Relaxed structures from a DFT study of interstitial C near the interface of SiO2 on 4H-SiC(11-20)

They can include metastable forms and reference structures, such as a clean host or a free molecule. Learned potentials proposed many of the starting structures, and made any amorphous part.

A periodic cell (C81H4O57Si106, charge +2), relaxed in r2SCAN:
248
Lattice="10.6618 0 0 0 10.0772 0 0.455 0.5969 26.1351" pbc="T T T"
C 8.104 2.114 0.511
Si 2.804 0.157 0.608
C 2.82 2.079 0.58
C 6.418 9.521 0.601
Si 8.119 0.213 0.698
Si 4.571 5.188 0.707
C 4.553 7.077 0.656
C 10.05 7.222 0.739
Si 6.343 7.625 0.651
C 1.087 9.514 0.747
Si 1.017 2.634 0.755
Si 6.331 2.725 0.756
C 0.934 4.531 0.767
C 6.336 4.597 0.806
Si 9.921 5.354 0.771
Si 1.175 7.67 0.883
Si 5.448 0.154 2.146
Si 9.022 2.732 2.121
Si 0.126 0.174 2.211
C 5.463 2.041 2.25
Si 3.698 2.671 2.173
C 3.686 4.554 2.233
C 7.271 7.111 2.214
Si 3.72 7.715 2.241
Si 9.046 7.774 2.224
C 3.676 9.619 2.187
C 9.015 9.661 2.217
C 0.12 2.058 2.253
C 9.029 4.623 2.26
Si 1.913 5.165 2.275
Si 7.25 5.227 2.295
C 1.985 7.035 2.368
Si 2.803 0.171 3.734
Si 8.129 0.2 3.741
C 2.797 2.063 3.735
C 8.136 2.092 3.712
C 6.359 9.62 3.716
Si 1.016 2.684 3.779
Si 6.354 2.686 3.768
C 1.02 4.565 3.813
C 6.352 4.576 3.808
Si 4.581 5.203 3.769
Si 9.914 5.217 3.793
C 4.614 7.103 3.772
C 9.917 7.118 3.78
Si 1.038 7.723 3.813
Si 6.381 7.736 3.751
C 1.03 9.613 3.757
Si 0.137 0.173 5.293
Si 5.468 0.172 5.268
C 0.133 2.064 5.32
C 5.468 2.065 5.31
Si 3.69 2.688 5.278
Si 9.022 2.699 5.274
C 3.693 4.578 5.315
C 9.024 4.585 5.329
Si 1.919 5.208 5.326
Si 7.248 5.213 5.323
C 1.926 7.103 5.346
C 7.257 7.109 5.307
Si 3.703 7.729 5.296
Si 9.027 7.739 5.303
C 3.693 9.617 5.286
C 9.018 9.629 5.291
Si 2.804 0.174 6.82
Si 8.132 0.179 6.819
C 2.801 2.068 6.831
C 8.132 2.073 6.83
Si 1.025 2.692 6.846
Si 6.355 2.693 6.838
Si 4.586 5.212 6.843
C 4.59 7.106 6.842
Si 6.363 7.734 6.829
C 1.027 9.621 6.846
C 6.357 9.622 6.826
C 1.03 4.58 6.875
C 6.361 4.582 6.868
Si 9.918 5.215 6.85
C 9.92 7.111 6.853
Si 1.035 7.733 6.857
C 5.465 2.07 8.39
C 10.794 2.072 8.402
Si 3.688 2.692 8.361
Si 9.02 2.697 8.361
C 3.7 4.581 8.396
C 9.031 4.585 8.4
Si 1.926 5.214 8.396
Si 7.254 5.215 8.388
C 1.926 7.109 8.404
C 7.257 7.11 8.383
Si 3.702 7.732 8.364
Si 9.029 7.737 8.369
C 3.691 9.62 8.374
C 9.022 9.624 8.371
Si 5.465 10.253 8.358
Si 10.798 10.256 8.372
C 2.792 2.066 9.905
C 8.125 2.074 9.912
Si 1.024 2.697 9.928
Si 6.347 2.695 9.92
C 6.372 4.584 9.948
Si 4.594 5.211 9.921
Si 9.931 5.213 9.919
C 4.596 7.105 9.908
C 9.936 7.107 9.924
Si 1.045 7.739 9.924
Si 6.368 7.737 9.899
C 1.02 9.628 9.932
C 6.351 9.626 9.916
Si 2.798 10.251 9.9
Si 8.127 10.256 9.884
C 1.043 4.585 9.961
Si 3.669 2.691 11.425
Si 9.008 2.705 11.425
Si 3.713 7.723 11.424
Si 9.046 7.744 11.415
C 9.017 9.625 11.438
Si 5.44 10.259 11.437
C 5.439 2.075 11.476
C 10.775 2.089 11.507
C 3.715 4.573 11.481
C 9.053 4.591 11.481
Si 1.948 5.22 11.485
Si 7.271 5.212 11.469
C 1.935 7.113 11.479
C 7.287 7.111 11.453
C 3.68 9.611 11.455
Si 10.793 10.267 11.456
C 2.74 2.048 12.929
C 8.049 2.051 12.935
C 4.655 7.045 12.919
Si 6.372 7.746 12.94
Si 8.059 10.258 12.911
Si 1.031 2.732 13.027
Si 6.306 2.703 13.018
Si 4.627 5.169 13.016
Si 9.97 5.206 12.999
C 9.976 7.1 13.037
Si 1.106 7.759 13.025
C 1.006 9.635 13.019
C 6.305 9.632 12.987
Si 2.783 10.246 12.981
C 1.101 4.633 13.101
C 6.42 4.586 13.057
Si 8.895 7.855 14.265
Si 3.575 2.619 14.447
Si 8.902 2.639 14.39
Si 3.877 7.703 14.414
C 8.979 9.634 14.424
C 10.672 2.036 14.533
C 9.093 4.532 14.544
C 7.281 7.158 14.546
C 3.732 9.544 14.481
Si 10.721 10.215 14.51
C 5.36 2.057 14.567
C 3.764 4.52 14.607
Si 7.326 5.283 14.561
Si 2.064 5.359 14.619
C 2.087 7.23 14.565
Si 5.459 10.242 14.58
H 8.43 9.939 15.318
H 2.864 2.134 15.651
O 4.772 7.295 15.759
O 3.052 9.548 15.8
O 6.226 9.494 15.836
O 8.335 2.139 15.899
O 5.517 2.715 15.87
O 10.799 2.667 15.943
Si 10.325 4.421 15.917
O 6.465 5.031 15.918
O 1.098 5.083 15.946
O 0.534 9.454 15.875
Si 5.01 4.295 16.027
Si 6.295 7.857 16.028
Si 1.821 8.449 15.991
O 9.63 7.15 16.374
Si 9.377 2.536 17.066
O 9.543 4.148 17.321
O 4.357 4.607 17.448
O 1.675 7.655 17.371
C 9.708 6.987 17.501
O 6.959 7.529 17.468
O 9.455 1.719 18.386
Si 4.551 4.247 19.016
Si 1.743 7.794 18.994
Si 7.149 8.145 18.993
O 8.592 8.911 19.034
O 3.324 8.011 19.234
O 5.844 9.075 19.173
O 3.993 2.776 19.274
O 6.128 4.268 19.354
O 0.617 8.908 19.377
O 3.672 10.404 19.63
O 1.401 6.452 19.825
O 3.742 5.287 19.916
Si 4.396 9.017 19.897
Si 9.246 1.99 20.017
Si 9.837 9.158 20.088
O 1.696 1.978 20.225
O 7.713 2.38 20.231
O 7.189 7.072 20.179
Si 3.287 1.726 20.257
O 9.696 0.593 20.629
O 10.154 3.161 20.628
Si 6.848 3.668 20.685
Si 2.454 5.681 20.808
Si 0.963 2.958 21.284
O 7.735 4.838 21.33
O 1.7 4.387 21.38
O 9.72 8.28 21.414
O 4.595 8.627 21.441
Si 7.16 6.316 21.624
O 3.699 1.764 21.81
O 5.749 3.26 21.763
O 2.999 6.599 22.026
O 5.631 6.314 22.158
Si 4.399 7.338 22.406
Si 4.984 2.186 22.683
O 0.968 2.29 22.761
O 8.078 6.963 22.78
Si 8.976 8.303 22.855
O 5.917 0.915 22.956
O 7.999 9.557 23.113
Si 7.202 0.649 23.909
O 8.085 2.017 23.909
O 4.417 7.864 23.921
O 10.037 3.775 24.034
O 10.133 8.248 23.982
O 4.533 2.864 24.058
Si 0.85 3.125 24.149
O 2.228 3.999 24.312
O 7.587 4.554 24.427
Si 8.643 3.297 24.735
Si 3.633 3.658 25.121
Si 3.963 8.345 25.384
Si 10.306 8.974 25.409
O 6.479 10.463 25.364
O 4.315 5.088 25.523
Si 7.768 5.791 25.495
O 7.451 7.417 25.459
O 0.971 9.95 25.522
O 3.875 9.985 25.473
O 9.15 10.109 25.513
O 0.756 2.449 25.624
H 6.014 2.874 25.733
O 9.377 5.647 25.672
O 2.475 7.737 25.703
H 1.916 5.526 26.032

A periodic cell (C81H4O57Si106), relaxed in r2SCAN:
248
Lattice="10.6618 0 0 0 10.0772 0 0.455 0.5969 26.1351" pbc="T T T"
C 2.851 2.068 0.533
C 8.106 2.099 0.515
Si 2.809 0.141 0.592
C 6.418 9.504 0.634
Si 8.117 0.2 0.714
Si 1.036 2.622 0.723
Si 4.568 5.184 0.715
C 4.551 7.07 0.663
C 10.047 7.211 0.741
Si 6.343 7.61 0.665
C 1.084 9.506 0.739
Si 6.334 2.712 0.766
C 0.936 4.519 0.752
C 6.334 4.584 0.807
Si 9.921 5.341 0.771
Si 1.172 7.662 0.877
Si 9.027 2.724 2.123
Si 5.445 0.144 2.165
Si 0.127 0.169 2.212
C 0.132 2.054 2.234
Si 3.7 2.663 2.163
C 3.682 4.547 2.234
C 7.267 7.101 2.225
Si 3.714 7.711 2.246
Si 9.043 7.766 2.232
C 3.668 9.615 2.185
C 9.015 9.654 2.229
C 5.463 2.033 2.257
C 9.027 4.615 2.26
Si 1.908 5.157 2.273
Si 7.246 5.217 2.301
C 1.977 7.03 2.367
Si 2.795 0.17 3.74
C 2.792 2.062 3.728
C 8.135 2.091 3.716
C 6.352 9.618 3.73
Si 8.124 0.198 3.756
Si 1.01 2.682 3.78
Si 6.349 2.685 3.78
C 1.011 4.565 3.81
C 6.344 4.575 3.811
Si 4.571 5.201 3.778
Si 9.904 5.215 3.801
C 4.603 7.103 3.776
C 9.908 7.117 3.785
Si 1.029 7.722 3.819
Si 6.372 7.734 3.764
C 1.022 9.613 3.761
Si 0.126 0.178 5.307
Si 5.457 0.176 5.287
C 0.124 2.069 5.323
C 5.458 2.07 5.317
Si 3.677 2.692 5.288
Si 9.011 2.703 5.291
C 3.679 4.582 5.318
C 9.011 4.59 5.332
Si 1.903 5.212 5.336
Si 7.233 5.217 5.335
C 7.243 7.114 5.314
Si 3.689 7.734 5.309
Si 9.015 7.743 5.315
C 3.679 9.624 5.293
C 9.005 9.635 5.303
C 1.911 7.109 5.351
Si 2.788 0.183 6.839
Si 8.118 0.19 6.843
C 2.786 2.079 6.839
C 8.118 2.084 6.843
C 4.571 7.117 6.849
Si 6.346 7.744 6.845
C 6.34 9.633 6.839
Si 1.007 2.702 6.868
Si 6.338 2.703 6.859
C 1.011 4.591 6.876
C 6.341 4.592 6.871
Si 4.566 5.221 6.858
Si 9.898 5.226 6.865
C 9.901 7.123 6.856
Si 1.016 7.744 6.872
C 1.009 9.633 6.858
Si 5.447 0.192 8.384
Si 10.778 0.195 8.402
C 5.446 2.087 8.404
C 10.777 2.09 8.424
Si 3.667 2.707 8.386
Si 9 2.714 8.396
C 3.674 4.596 8.4
C 9.006 4.602 8.402
Si 1.899 5.229 8.413
Si 7.229 5.232 8.402
C 1.903 7.127 8.41
C 7.233 7.127 8.386
Si 3.679 7.747 8.383
Si 9.009 7.754 8.386
C 3.669 9.637 8.387
C 9 9.643 8.388
C 2.772 2.087 9.926
C 8.106 2.099 9.944
C 6.34 4.606 9.945
Si 4.563 5.231 9.938
Si 9.898 5.242 9.934
C 4.57 7.126 9.912
C 9.904 7.137 9.92
Si 1.014 7.76 9.944
Si 6.346 7.758 9.918
C 6.328 9.649 9.931
Si 2.775 10.271 9.931
Si 8.107 10.281 9.926
Si 0.997 2.719 9.981
Si 6.326 2.717 9.952
C 1.01 4.607 9.96
C 0.996 9.653 9.953
C 7.258 7.143 11.446
Si 3.683 7.746 11.442
Si 9.028 7.778 11.448
C 5.426 2.104 11.505
Si 3.641 2.712 11.466
Si 8.989 2.734 11.488
C 3.672 4.595 11.48
C 9.014 4.62 11.476
Si 1.903 5.238 11.5
Si 7.235 5.246 11.473
C 1.906 7.139 11.483
C 3.658 9.638 11.476
C 8.988 9.666 11.466
Si 5.424 10.288 11.472
Si 10.765 10.3 11.502
C 10.758 2.121 11.564
C 4.628 7.075 12.913
C 2.706 2.069 12.963
C 8.082 2.118 13.035
C 6.358 4.614 13.033
Si 4.576 5.198 13.018
Si 9.924 5.28 12.989
C 9.93 7.164 12.981
Si 1.049 7.791 13.034
Si 6.362 7.785 12.956
C 6.291 9.677 13.006
Si 2.748 10.267 13.02
Si 8.067 10.297 12.996
Si 6.318 2.731 13.062
C 1.048 4.65 13.081
C 0.975 9.677 13.054
Si 0.982 2.748 13.168
Si 3.836 7.711 14.417
Si 3.56 2.627 14.473
Si 8.971 2.798 14.511
C 9.011 4.682 14.534
Si 7.261 5.359 14.502
C 7.248 7.213 14.494
Si 8.991 7.806 14.467
C 3.706 9.552 14.508
C 8.967 9.64 14.469
C 5.347 2.073 14.593
C 3.705 4.532 14.606
Si 1.972 5.354 14.618
C 2.05 7.235 14.557
Si 5.438 10.249 14.612
Si 10.679 10.292 14.574
C 10.691 2.088 14.787
H 8.44 9.962 15.375
H 2.876 2.125 15.682
O 4.742 7.281 15.743
O 0.913 5.045 15.831
O 9.771 7.123 15.757
O 3.043 9.503 15.835
O 5.464 2.739 15.9
O 6.417 5.053 15.863
Si 10.008 5.522 15.888
O 0.55 9.503 15.905
O 6.186 9.479 15.865
O 8.446 2.358 16.03
Si 4.972 4.33 16.003
Si 6.282 7.829 15.983
Si 1.765 8.431 15.995
Si 9.934 2.331 16.733
O 4.331 4.666 17.429
O 6.948 7.393 17.395
O 1.662 7.611 17.374
C 9.608 4.963 17.611
O 10.126 3.692 17.673
O 9.916 1.374 18.049
O 9.131 5.477 18.578
Si 7.196 7.946 18.914
Si 4.569 4.296 18.979
Si 1.747 7.809 18.98
O 8.64 8.672 18.959
O 5.916 8.914 19.122
O 3.285 8.206 19.23
O 3.916 2.867 19.261
O 6.141 4.285 19.292
O 0.62 8.885 19.398
Si 9.453 1.916 19.568
O 7.951 2.508 19.645
O 1.474 6.465 19.847
O 4.124 10.508 19.829
O 3.837 5.378 19.908
Si 4.52 8.977 19.912
Si 9.802 9.104 20.011
O 7.145 6.953 20.179
O 1.811 1.739 20.272
Si 3.419 1.754 20.298
O 9.56 0.561 20.421
O 10.309 3.017 20.393
Si 7.048 3.586 20.44
Si 2.506 5.636 20.788
Si 1.032 2.835 21.182
O 1.79 4.269 21.24
O 7.812 4.734 21.282
O 9.699 8.334 21.417
O 4.688 8.451 21.425
O 6.09 2.922 21.549
Si 7.195 6.191 21.602
O 3.74 2.004 21.859
O 3.037 6.471 22.08
O 5.685 6.155 22.229
Si 4.455 7.201 22.42
Si 5.125 2.237 22.636
O 0.941 2.273 22.709
O 8.108 6.894 22.746
Si 8.949 8.274 22.836
O 5.837 0.863 23.057
O 7.938 9.493 23.157
Si 7.168 0.606 23.94
O 8.057 1.976 23.931
O 4.438 7.798 23.924
O 4.73 3.08 23.959
O 10.038 3.739 24.032
O 10.102 8.231 23.982
Si 0.863 3.094 24.101
O 2.27 3.936 24.252
O 7.594 4.528 24.433
Si 8.642 3.263 24.73
Si 3.695 3.665 25.054
Si 3.969 8.313 25.37
Si 10.291 8.956 25.404
O 6.463 10.446 25.409
O 4.291 5.113 25.532
Si 7.768 5.772 25.494
O 7.448 7.4 25.469
O 0.959 9.932 25.515
O 3.869 9.954 25.458
O 9.14 10.093 25.527
O 0.78 2.435 25.59
H 6.015 2.857 25.748
O 9.379 5.636 25.669
O 2.474 7.721 25.7
H 1.92 5.521 26.02

A periodic cell (C81H4O57Si106, charge +1, net moment 1 μB), relaxed in r2SCAN:
248
Lattice="10.6618 0 0 0 10.0772 0 0.455 0.5969 26.1351" pbc="T T T"
C 8.105 2.106 0.524
Si 2.805 0.146 0.619
C 2.826 2.068 0.586
C 6.419 9.512 0.616
Si 8.12 0.204 0.712
Si 4.572 5.18 0.721
C 4.553 7.069 0.667
C 10.05 7.212 0.748
Si 6.343 7.617 0.664
Si 1.021 2.624 0.765
Si 6.332 2.716 0.769
C 0.935 4.521 0.778
C 6.337 4.588 0.817
Si 9.922 5.343 0.784
C 1.087 9.504 0.756
Si 1.174 7.66 0.893
Si 9.023 2.722 2.135
Si 5.449 0.143 2.161
Si 0.127 0.164 2.222
Si 3.7 2.66 2.184
C 3.686 4.543 2.243
C 7.271 7.1 2.225
Si 9.047 7.763 2.236
C 3.676 9.608 2.197
C 9.015 9.651 2.23
C 0.122 2.048 2.262
C 5.464 2.03 2.261
C 9.029 4.612 2.271
Si 1.913 5.154 2.287
Si 7.251 5.216 2.307
Si 3.72 7.705 2.253
C 1.984 7.024 2.377
Si 2.803 0.16 3.746
C 2.797 2.052 3.743
C 8.137 2.081 3.723
C 6.36 9.609 3.728
Si 8.13 0.188 3.757
Si 1.016 2.672 3.792
Si 6.355 2.675 3.782
C 1.02 4.554 3.822
C 6.353 4.565 3.817
Si 4.581 5.191 3.782
Si 9.913 5.205 3.806
C 4.614 7.091 3.781
C 9.918 7.107 3.789
Si 1.038 7.712 3.825
Si 6.381 7.725 3.765
C 1.03 9.601 3.766
Si 0.138 0.161 5.306
Si 5.468 0.16 5.283
C 0.133 2.052 5.33
C 5.468 2.053 5.32
Si 3.689 2.676 5.291
Si 9.022 2.686 5.29
C 3.692 4.566 5.323
C 9.023 4.573 5.338
Si 1.918 5.196 5.339
Si 7.247 5.201 5.336
C 7.257 7.097 5.316
Si 3.704 7.717 5.309
Si 9.027 7.727 5.317
C 3.693 9.605 5.295
C 9.018 9.618 5.303
C 1.926 7.091 5.354
Si 2.804 0.161 6.834
Si 8.133 0.167 6.836
C 2.801 2.055 6.839
C 8.132 2.06 6.842
C 4.59 7.093 6.85
Si 6.364 7.721 6.844
C 6.357 9.609 6.836
Si 1.024 2.679 6.861
Si 6.355 2.68 6.854
C 1.029 4.567 6.88
C 6.359 4.569 6.875
Si 4.584 5.199 6.855
Si 9.916 5.202 6.864
C 9.919 7.099 6.862
Si 1.034 7.721 6.87
C 1.026 9.608 6.854
C 5.466 2.057 8.4
C 10.795 2.059 8.412
Si 3.688 2.678 8.376
Si 9.02 2.684 8.383
C 3.697 4.567 8.401
C 9.028 4.572 8.406
Si 1.922 5.2 8.407
Si 7.252 5.202 8.4
C 1.925 7.096 8.41
C 7.256 7.097 8.391
Si 3.701 7.718 8.377
Si 9.03 7.724 8.387
C 3.691 9.606 8.381
C 9.021 9.612 8.383
Si 5.466 10.24 8.374
Si 10.798 10.242 8.386
C 2.794 2.052 9.913
C 8.127 2.061 9.931
Si 6.35 2.681 9.938
Si 4.59 5.196 9.932
Si 9.925 5.201 9.931
C 4.597 7.091 9.912
C 9.931 7.097 9.934
Si 1.042 7.724 9.935
Si 6.369 7.723 9.916
C 1.02 9.615 9.935
C 6.353 9.612 9.924
Si 2.798 10.237 9.913
Si 8.129 10.243 9.908
Si 1.022 2.682 9.95
C 1.037 4.57 9.959
C 6.368 4.57 9.95
Si 3.674 2.674 11.439
Si 3.712 7.708 11.434
Si 9.05 7.732 11.45
C 5.45 2.061 11.489
C 10.78 2.075 11.523
Si 9.011 2.689 11.46
C 3.705 4.556 11.479
C 9.043 4.577 11.482
Si 1.938 5.202 11.488
Si 7.263 5.2 11.476
C 1.936 7.095 11.477
C 7.285 7.099 11.462
C 3.684 9.596 11.46
C 9.014 9.616 11.454
Si 5.445 10.246 11.452
Si 10.792 10.252 11.468
C 2.744 2.03 12.928
C 4.655 7.03 12.921
C 8.081 2.052 12.989
Si 6.327 2.687 13.041
C 6.39 4.57 13.044
Si 4.605 5.152 13.019
Si 9.958 5.21 12.996
C 9.965 7.099 13.03
Si 1.094 7.737 13.024
Si 6.381 7.738 12.959
C 1.009 9.607 13.008
C 6.31 9.624 12.994
Si 2.776 10.229 12.987
Si 8.074 10.245 12.954
Si 1.029 2.714 13.068
C 1.088 4.617 13.079
Si 3.864 7.679 14.415
Si 8.969 7.79 14.421
C 8.98 9.607 14.444
Si 3.573 2.591 14.453
Si 8.97 2.673 14.453
C 9.04 4.571 14.523
Si 7.279 5.281 14.534
C 3.729 9.523 14.48
Si 10.714 10.204 14.493
C 5.362 2.041 14.573
C 10.725 2.01 14.585
C 3.737 4.494 14.609
Si 2.018 5.317 14.615
C 2.075 7.2 14.566
C 7.264 7.153 14.551
Si 5.455 10.227 14.582
H 8.479 9.959 15.351
H 2.879 2.087 15.653
O 4.754 7.274 15.761
O 0.549 9.429 15.847
O 3.068 9.518 15.807
O 6.204 9.481 15.845
O 5.499 2.693 15.882
O 0.999 5.014 15.872
O 6.434 5.015 15.902
O 8.444 2.221 15.96
O 0.331 2.366 16.01
Si 4.988 4.274 16.025
Si 10.057 5.027 15.991
Si 6.276 7.843 16.026
Si 1.825 8.432 15.987
C 9.634 6.951 16.17
Si 9.663 2.589 16.992
O 9.645 7.471 17.221
O 9.616 4.208 17.307
O 4.335 4.591 17.449
O 1.7 7.64 17.371
O 6.913 7.531 17.483
O 9.642 1.835 18.376
Si 4.537 4.235 19.013
Si 1.702 7.788 18.989
Si 7.106 8.172 18.99
O 8.516 8.974 19.085
O 5.784 9.086 19.171
O 4.07 2.728 19.27
O 3.281 7.984 19.288
O 6.104 4.333 19.37
O 0.571 8.899 19.357
O 3.578 10.382 19.669
O 1.353 6.448 19.831
O 3.67 5.223 19.92
Si 4.35 9.015 19.912
Si 9.293 2.048 19.957
O 7.744 2.432 20.133
Si 9.803 9.203 20.074
O 1.714 2.079 20.226
O 7.151 7.095 20.18
Si 3.287 1.742 20.259
O 9.703 0.644 20.604
Si 6.87 3.685 20.648
O 10.141 3.201 20.69
Si 2.413 5.693 20.817
Si 0.953 2.998 21.315
O 7.74 4.858 21.32
O 9.713 8.332 21.417
O 1.654 4.44 21.47
O 4.595 8.64 21.458
Si 7.149 6.328 21.612
O 3.71 1.788 21.812
O 5.808 3.231 21.752
O 2.992 6.619 22.015
O 5.623 6.312 22.165
Si 4.394 7.341 22.405
Si 5.002 2.197 22.675
O 0.982 2.284 22.776
O 8.072 6.974 22.769
Si 8.97 8.314 22.85
O 5.901 0.909 22.982
O 7.988 9.558 23.138
Si 7.191 0.648 23.925
O 8.078 2.011 23.928
O 4.411 7.852 23.93
O 4.55 2.892 24.047
O 10.123 8.244 23.987
O 10.041 3.763 24.053
Si 0.855 3.114 24.162
O 2.229 3.992 24.335
O 7.59 4.548 24.438
Si 8.643 3.29 24.747
Si 3.642 3.653 25.125
Si 3.963 8.333 25.392
Si 10.303 8.963 25.415
O 6.475 10.46 25.384
O 4.315 5.085 25.537
Si 7.768 5.783 25.506
O 7.45 7.408 25.471
O 0.972 9.937 25.529
O 3.874 9.973 25.483
O 9.152 10.102 25.529
O 0.76 2.435 25.636
H 6.015 2.87 25.744
O 9.378 5.64 25.684
O 2.474 7.726 25.714
H 1.916 5.516 26.043

A periodic cell (C81H4O57Si106, charge +2), relaxed in HSE06:
248
Lattice="10.6618 0 0 0 10.0772 0 0.455 0.5969 26.1351" pbc="T T T"
C 8.105 2.109 0.538
Si 2.802 0.147 0.623
C 2.829 2.071 0.585
C 6.416 9.515 0.617
Si 8.117 0.205 0.723
Si 4.572 5.185 0.733
C 4.552 7.072 0.668
Si 6.344 7.616 0.671
Si 1.025 2.628 0.765
Si 6.331 2.721 0.78
C 0.936 4.524 0.786
C 6.334 4.59 0.837
Si 9.924 5.346 0.799
C 10.053 7.214 0.756
C 1.081 9.508 0.753
Si 1.178 7.664 0.898
Si 9.024 2.723 2.139
Si 5.45 0.142 2.161
Si 0.129 0.165 2.223
Si 3.7 2.661 2.184
C 7.274 7.102 2.231
Si 9.049 7.766 2.24
C 3.675 9.611 2.198
C 9.018 9.652 2.236
C 0.123 2.049 2.261
C 5.463 2.029 2.267
C 3.686 4.544 2.252
C 9.03 4.613 2.282
Si 1.914 5.154 2.292
Si 7.253 5.219 2.318
Si 3.721 7.707 2.252
C 1.988 7.025 2.381
Si 2.803 0.161 3.743
C 2.796 2.053 3.742
C 8.136 2.082 3.725
C 6.36 9.61 3.727
Si 8.129 0.19 3.755
Si 1.016 2.673 3.788
Si 6.354 2.676 3.782
C 1.02 4.555 3.826
C 6.352 4.566 3.825
Si 4.582 5.194 3.783
Si 9.915 5.207 3.81
C 4.617 7.093 3.781
C 9.92 7.108 3.792
Si 1.039 7.713 3.823
Si 6.382 7.727 3.764
C 1.031 9.603 3.766
Si 0.137 0.163 5.297
Si 5.466 0.162 5.274
C 0.131 2.053 5.327
C 5.466 2.054 5.319
Si 3.689 2.678 5.284
Si 9.021 2.688 5.284
C 3.692 4.567 5.324
C 9.023 4.574 5.341
Si 1.919 5.197 5.336
Si 7.248 5.203 5.335
C 7.259 7.099 5.316
Si 3.704 7.718 5.302
Si 9.028 7.729 5.311
C 3.693 9.607 5.292
C 9.018 9.619 5.299
C 1.928 7.092 5.353
Si 2.802 0.163 6.822
Si 8.13 0.17 6.822
C 2.799 2.056 6.834
C 8.13 2.062 6.837
Si 6.354 2.683 6.844
Si 4.585 5.201 6.848
C 4.591 7.095 6.846
Si 6.363 7.724 6.833
C 1.026 9.61 6.847
C 6.356 9.611 6.829
Si 1.024 2.681 6.851
C 1.029 4.569 6.879
C 6.359 4.571 6.875
Si 9.918 5.204 6.859
C 9.922 7.1 6.857
Si 1.036 7.722 6.86
C 5.463 2.06 8.393
C 10.792 2.06 8.404
Si 3.686 2.681 8.361
Si 9.019 2.687 8.367
C 3.697 4.569 8.397
C 9.029 4.575 8.406
Si 1.924 5.201 8.398
Si 7.253 5.205 8.391
C 1.927 7.096 8.404
C 7.258 7.099 8.384
Si 3.701 7.72 8.364
Si 9.028 7.728 8.366
C 3.689 9.608 8.373
C 9.019 9.614 8.369
Si 5.462 10.244 8.357
Si 10.795 10.245 8.368
C 2.791 2.054 9.902
C 8.124 2.066 9.918
Si 1.02 2.682 9.932
Si 6.347 2.686 9.92
C 6.369 4.575 9.947
Si 4.591 5.199 9.92
Si 9.929 5.2 9.923
C 4.597 7.092 9.906
C 9.937 7.095 9.918
Si 1.047 7.726 9.919
Si 6.364 7.729 9.894
C 1.017 9.615 9.921
C 6.348 9.616 9.911
Si 2.794 10.239 9.894
Si 8.122 10.25 9.877
C 1.038 4.57 9.957
Si 3.671 2.676 11.42
Si 9.011 2.696 11.434
C 7.284 7.104 11.449
Si 3.711 7.711 11.418
Si 9.039 7.742 11.392
C 3.676 9.597 11.444
C 9.007 9.622 11.427
Si 5.431 10.253 11.425
Si 10.79 10.254 11.44
C 5.445 2.067 11.473
C 10.775 2.074 11.508
C 3.708 4.559 11.473
C 9.046 4.583 11.486
Si 1.941 5.199 11.477
Si 7.264 5.202 11.465
C 1.938 7.091 11.467
C 2.742 2.029 12.913
C 4.651 7.035 12.919
Si 6.359 7.75 12.923
Si 8.041 10.278 12.89
C 8.07 2.071 12.962
Si 1.028 2.703 13.041
Si 6.313 2.695 13.017
C 6.4 4.579 13.044
Si 4.609 5.155 13.007
Si 9.964 5.197 13
C 9.981 7.087 13.016
Si 1.114 7.735 13.007
C 1.008 9.598 12.981
C 6.289 9.633 12.975
Si 2.776 10.228 12.967
C 1.088 4.611 13.081
Si 8.862 7.876 14.168
Si 3.576 2.599 14.43
Si 8.968 2.641 14.432
Si 3.868 7.688 14.418
C 8.952 9.634 14.379
Si 10.703 10.182 14.445
Si 7.288 5.281 14.535
C 7.285 7.154 14.545
C 3.699 9.529 14.487
C 10.724 1.985 14.551
C 5.363 2.055 14.555
C 3.744 4.499 14.591
C 9.059 4.572 14.566
Si 2.031 5.312 14.6
C 2.08 7.189 14.558
Si 5.433 10.24 14.569
H 8.419 9.936 15.283
H 2.894 2.103 15.643
O 5.529 2.713 15.835
O 4.78 7.306 15.757
O 0.454 9.354 15.799
O 2.989 9.525 15.771
O 6.222 9.502 15.813
O 8.452 2.114 15.922
O 1.027 5.014 15.888
O 6.434 5.044 15.896
O 0.32 2.355 15.955
Si 4.996 4.28 16.005
Si 10.124 4.81 16.032
Si 6.301 7.874 16.016
Si 1.771 8.412 15.965
Si 9.659 2.398 16.978
O 9.643 4.003 17.336
C 9.734 6.32 17.322
O 4.335 4.601 17.416
O 7.011 7.569 17.44
O 1.575 7.653 17.367
O 9.645 1.662 18.363
O 9.604 6.704 18.354
Si 4.519 4.322 18.999
Si 1.681 7.875 18.986
Si 7.136 8.193 18.975
O 8.537 9.009 19.07
O 5.796 9.06 19.123
O 3.245 8.145 19.195
O 3.933 2.884 19.324
O 6.087 4.346 19.346
O 0.551 8.975 19.363
O 3.763 10.507 19.64
O 3.713 5.417 19.835
O 1.367 6.539 19.841
Si 9.296 2.045 19.931
Si 4.372 9.069 19.881
O 7.766 2.491 20.042
O 7.19 7.108 20.149
Si 9.79 9.251 20.107
Si 3.296 1.786 20.292
O 1.7 1.965 20.266
O 10.183 3.217 20.579
Si 6.87 3.705 20.616
O 9.649 0.675 20.666
Si 2.443 5.743 20.779
Si 0.968 2.997 21.271
O 1.729 4.417 21.322
O 7.731 4.881 21.288
O 9.711 8.357 21.425
O 4.562 8.65 21.417
Si 7.155 6.354 21.594
O 5.837 3.21 21.719
O 3.714 1.827 21.841
O 2.995 6.623 22.016
O 5.629 6.36 22.131
Si 4.388 7.368 22.395
Si 5.022 2.221 22.688
O 8.077 6.992 22.748
O 0.959 2.358 22.756
Si 8.969 8.332 22.864
O 5.911 0.932 23.007
O 7.983 9.567 23.153
Si 7.2 0.661 23.949
O 4.399 7.878 23.915
O 8.09 2.019 23.953
O 4.577 2.946 24.042
O 10.121 8.256 23.995
O 10.035 3.784 24.075
Si 0.852 3.148 24.165
O 2.236 4.006 24.334
O 7.59 4.551 24.463
Si 8.646 3.299 24.774
Si 3.647 3.669 25.13
Si 3.96 8.34 25.391
Si 10.301 8.969 25.428
O 6.484 10.469 25.403
Si 7.768 5.782 25.531
O 7.448 7.402 25.484
O 0.965 9.943 25.55
O 3.874 9.976 25.49
O 9.147 10.1 25.542
O 0.77 2.45 25.628
O 4.311 5.096 25.554
O 9.374 5.638 25.708
O 2.474 7.734 25.718
H 6.013 2.878 25.754
H 1.916 5.524 26.051
